Relaxed crystal structures

K2Zn2BeO4 (Cc), relaxed in r2SCAN:
{"group": "Cc", "cell": {"a": 14.517, "b": 5.92, "c": 5.522, "beta": 102.66}, "sites": [["K", "4a", 0.1185, 0.1309, 0.487], ["K", "4a", 0.3872, 0.3703, 0.483], ["Zn", "4a", 0.009, 0.5235, 0.2414], ["Zn", "4a", 0.2994, 0.132, 0.8953], ["Be", "4a", 0.1942, 0.3815, 0.0991], ["O", "4a", 0.0769, 0.3302, 0.0426], ["O", "4a", 0.4365, 0.1773, 0.9408], ["O", "4a", 0.2244, 0.4212, 0.8198], ["O", "4a", 0.2538, 0.1379, 0.2046]]}

BaZnO2 (Cmcm), relaxed in r2SCAN:
{"group": "Cmcm", "cell": {"a": 3.478, "b": 11.986, "c": 5.945}, "sites": [["Ba", "4c", 0, 0.3728, 0.25], ["Zn", "4c", 0, 0.1073, 0.25], ["O", "4a", 0, 0, 0], ["O", "4c", 0, 0.691, 0.25]]}

ZnNiO3 (R-3), relaxed in r2SCAN:
{"group": "R-3", "cell": {"a": 4.887, "c": 13.582}, "sites": [["Zn", "6c", 0, 0, 0.3669], ["Ni", "6c", 0, 0, 0.1608], ["O", "18f", 0.3176, 0.0289, 0.2434]]}

Zn2AlAsO6 (R3), relaxed in r2SCAN:
{"group": "R3", "cell": {"a": 4.919, "c": 13.794}, "sites": [["Zn", "3a", 0, 0, 0.369], ["Zn", "3a", 0, 0, 0.6328], ["As", "3a", 0, 0, 0.1602], ["Al", "3a", 0, 0, 0.8445], ["O", "9b", 0.3114, 0.025, 0.2433], ["O", "9b", 0.6711, 0.9629, 0.7596]]}

K2Zn2BeO4 (P-1), relaxed in r2SCAN:
{"group": "P-1", "cell": {"a": 7.85, "b": 5.921, "c": 5.532, "alpha": 91.81, "beta": 100.78, "gamma": 66.34}, "sites": [["K", "2i", 0.2383, 0.0128, 0.4964], ["K", "2i", 0.2318, 0.7617, 0.9964], ["Zn", "2i", 0.0031, 0.52, 0.2465], ["Zn", "2i", 0.3918, 0.4186, 0.5999], ["Be", "2i", 0.4014, 0.1737, 0.0854], ["O", "2i", 0.1634, 0.2655, 0.0423], ["O", "2i", 0.1189, 0.6298, 0.5476], ["O", "2i", 0.48, 0.1316, 0.8218], ["O", "2i", 0.4692, 0.3594, 0.275]]}

ZnGeO3 (R-3), relaxed in PBEsol:
{"group": "R-3", "cell": {"a": 4.982, "c": 13.831}, "sites": [["Zn", "6c", 0, 0, 0.368], ["Ge", "6c", 0, 0, 0.1561], ["O", "18f", 0.3174, 0.0275, 0.2436]]}
